Relaxed structures: Fm-3m Rb2O(111) on F-43m InP(110)

5 cells of Rb2O(111) on 4 of InP(110), with [1-21] along [1-10]; the film is strained by +1.4% and −0.7% in the plane and −0.3% along its normal. The learned potential PET-MAD placed the film on the substrate, for up to three pairs of terminations. DFT then relaxed up to 6 Å on each side of the interface, with the rest of the substrate held and the rest of the film rigid, and the same atoms of each slab alone.

The interface (44 In, 25 O, 44 P and 50 Rb atoms), relaxed in r2SCAN+rVV10:
163
Lattice="-8.3241 0 0 -4.162 -11.772 0 0 0 56" pbc="T T F"
P -10.407 -7.537 7.032
P -6.245 -7.537 7.032
P -6.245 -1.651 7.032
P -2.083 -1.651 7.032
In -8.327 -6.304 7.692
In -4.165 -6.304 7.692
In -8.327 -0.418 7.692
In -4.165 -0.418 7.692
In -10.403 -8.842 9.252
In -6.241 -8.842 9.252
In -6.24 -2.956 9.252
In -2.079 -2.956 9.252
P -8.322 -10.306 9.352
P -4.16 -10.306 9.352
P -8.322 -4.42 9.352
P -4.16 -4.42 9.352
P -10.404 -7.389 11.386
P -6.242 -7.389 11.386
In -8.322 -5.907 11.446
In -4.16 -5.907 11.446
P -6.242 -1.503 11.386
P -2.08 -1.503 11.386
In -8.322 -0.021 11.446
In -4.16 -0.021 11.446
P -8.324 -10.3 13.492
P -4.162 -10.3 13.492
In -10.405 -8.829 13.492
In -6.243 -8.829 13.492
P -8.324 -4.415 13.492
P -4.162 -4.415 13.492
In -6.243 -2.943 13.492
In -2.081 -2.943 13.492
P -10.405 -7.358 15.573
P -6.243 -7.358 15.573
In -8.324 -5.886 15.573
In -4.162 -5.886 15.573
P -6.243 -1.472 15.573
P -2.081 -1.472 15.573
In -4.162 0 15.573
In 0 0 15.573
P -8.324 -10.3 17.654
P -4.162 -10.3 17.654
In -10.405 -8.829 17.654
In -6.243 -8.829 17.654
P -8.324 -4.415 17.654
P -4.162 -4.415 17.654
In -6.243 -2.943 17.654
In -2.081 -2.943 17.654
P -10.405 -7.358 19.735
P -6.243 -7.358 19.735
In -8.324 -5.886 19.735
In -4.162 -5.886 19.735
P -6.243 -1.472 19.735
P -2.081 -1.472 19.735
In -4.162 0 19.735
In 0 0 19.735
P -8.324 -10.3 21.816
P -4.162 -10.3 21.816
In -10.405 -8.829 21.816
In -6.243 -8.829 21.816
P -8.324 -4.415 21.816
P -4.162 -4.415 21.816
In -6.243 -2.943 21.816
In -2.081 -2.943 21.816
P -10.409 -7.391 23.94
P -6.25 -7.382 23.923
In -8.333 -5.909 23.876
In -4.164 -5.915 23.868
P -6.247 -1.499 23.926
P -2.088 -1.501 23.937
In -8.328 -0.031 23.863
In -4.168 -0.02 23.881
P -4.167 -10.301 25.939
P -4.171 -4.411 25.943
P -8.333 -10.311 25.977
P -8.329 -4.427 25.969
In -10.409 -8.815 26.097
In -6.249 -8.824 26.054
In -6.251 -2.929 26.067
In -2.083 -2.94 26.081
In -8.341 -0.45 27.532
In -8.333 -6.326 27.611
In -4.186 -6.298 27.58
In -4.174 -0.413 27.649
P -6.257 -7.559 28.283
P -10.435 -7.512 28.323
P -2.086 -1.657 28.316
P -6.277 -1.648 28.295
Rb -8.673 -9.162 30.982
Rb -9.028 -4.287 30.954
Rb -4.515 -2.27 31.14
Rb -4.795 -11.642 31.205
Rb -4.636 -7.054 31.255
O -3.318 -4.535 32.317
O -7.507 -11.607 32.35
O -3.427 -9.281 32.447
O -7.515 -6.957 32.408
O -7.682 -2.204 32.419
Rb -10.28 -11.594 33.093
Rb -6.217 -4.567 33.08
Rb -10.217 -6.899 33.152
Rb -6.151 -9.282 33.285
Rb -1.98 -2.192 33.315
Rb -3.417 -4.581 35.144
Rb -7.583 -11.615 35.191
Rb -3.371 -9.261 35.19
Rb -7.55 -6.889 35.199
Rb -7.522 -2.188 35.187
O -10.336 -11.614 36.216
O -6.174 -9.259 36.216
O -10.336 -6.905 36.216
O -6.174 -4.551 36.216
O -2.012 -2.196 36.216
Rb -4.787 -11.614 37.181
Rb -8.949 -9.259 37.181
Rb -4.787 -6.905 37.181
Rb -8.949 -4.551 37.181
Rb -4.787 -2.196 37.181
Rb -10.336 -11.614 39.111
Rb -6.174 -9.259 39.111
Rb -10.336 -6.905 39.111
Rb -6.174 -4.551 39.111
Rb -2.012 -2.196 39.111
O -4.787 -11.614 40.076
O -8.949 -9.259 40.076
O -4.787 -6.905 40.076
O -8.949 -4.551 40.076
O -4.787 -2.196 40.076
Rb -7.562 -11.614 41.041
Rb -3.4 -9.259 41.041
Rb -7.562 -6.905 41.041
Rb -3.4 -4.551 41.041
Rb -7.562 -2.196 41.041
Rb -4.787 -11.614 42.972
Rb -8.949 -9.259 42.972
Rb -4.787 -6.905 42.972
Rb -8.949 -4.551 42.972
Rb -4.787 -2.196 42.972
O -7.562 -11.614 43.937
O -3.4 -9.259 43.937
O -7.562 -6.905 43.937
O -3.4 -4.551 43.937
O -7.562 -2.196 43.937
Rb -10.353 -11.614 44.91
Rb -6.191 -9.26 44.91
Rb -10.353 -6.906 44.91
Rb -6.191 -4.551 44.91
Rb -2.029 -2.197 44.91
Rb -7.604 -11.612 46.868
Rb -3.442 -9.257 46.868
Rb -7.604 -6.903 46.868
Rb -3.442 -4.548 46.868
Rb -7.604 -2.194 46.868
O -10.377 -11.611 47.811
O -6.215 -9.256 47.811
O -10.377 -6.902 47.811
O -6.215 -4.547 47.811
O -2.053 -2.193 47.811
Rb -4.857 -11.618 48.976
Rb -9.019 -9.264 48.976
Rb -4.857 -6.909 48.976
Rb -9.019 -4.555 48.976
Rb -4.857 -2.2 48.976

The strained slab of Fm-3m Rb2O(111) alone (25 O and 50 Rb atoms), relaxed in r2SCAN+rVV10:
75
Lattice="-8.3241 0 0 -4.162 -11.772 0 0 0 32" pbc="T T F"
Rb -4.731 -11.61 7.197
Rb -8.893 -9.256 7.197
Rb -4.731 -6.901 7.197
Rb -8.893 -4.547 7.197
Rb -4.731 -2.192 7.197
O -7.542 -11.61 8.288
O -3.38 -9.256 8.288
O -7.542 -6.902 8.288
O -3.38 -4.547 8.288
O -7.542 -2.193 8.288
Rb -10.31 -11.61 9.233
Rb -6.148 -9.255 9.233
Rb -10.31 -6.901 9.233
Rb -6.148 -4.547 9.233
Rb -1.986 -2.192 9.233
Rb -7.561 -11.608 11.174
Rb -3.399 -9.254 11.174
Rb -7.561 -6.899 11.174
Rb -3.399 -4.545 11.174
Rb -7.561 -2.191 11.174
O -10.347 -11.607 12.138
O -6.184 -9.253 12.138
O -10.347 -6.898 12.138
O -6.184 -4.544 12.138
O -2.022 -2.19 12.138
Rb -4.797 -11.607 13.103
Rb -8.959 -9.253 13.103
Rb -4.797 -6.898 13.103
Rb -8.959 -4.544 13.103
Rb -4.797 -2.19 13.103
Rb -10.347 -11.607 15.033
Rb -6.184 -9.253 15.033
Rb -10.347 -6.898 15.033
Rb -6.184 -4.544 15.033
Rb -2.022 -2.19 15.033
O -4.797 -11.607 15.998
O -8.959 -9.253 15.998
O -4.797 -6.898 15.998
O -8.959 -4.544 15.998
O -4.797 -2.19 15.998
Rb -7.572 -11.607 16.963
Rb -3.41 -9.253 16.963
Rb -7.572 -6.898 16.963
Rb -3.41 -4.544 16.963
Rb -7.572 -2.19 16.963
Rb -4.797 -11.607 18.893
Rb -8.959 -9.253 18.893
Rb -4.797 -6.898 18.893
Rb -8.959 -4.544 18.893
Rb -4.797 -2.19 18.893
O -7.572 -11.607 19.858
O -3.41 -9.253 19.858
O -7.572 -6.898 19.858
O -3.41 -4.544 19.858
O -7.572 -2.19 19.858
Rb -10.363 -11.608 20.832
Rb -6.201 -9.253 20.832
Rb -10.363 -6.899 20.832
Rb -6.201 -4.544 20.832
Rb -2.039 -2.19 20.832
Rb -7.614 -11.605 22.79
Rb -3.452 -9.251 22.79
Rb -7.614 -6.896 22.79
Rb -3.452 -4.542 22.79
Rb -7.614 -2.187 22.79
O -10.387 -11.604 23.732
O -6.225 -9.249 23.732
O -10.387 -6.895 23.732
O -6.225 -4.541 23.732
O -2.063 -2.186 23.732
Rb -4.867 -11.611 24.897
Rb -9.029 -9.257 24.897
Rb -4.867 -6.903 24.897
Rb -9.029 -4.548 24.897
Rb -4.867 -2.194 24.897
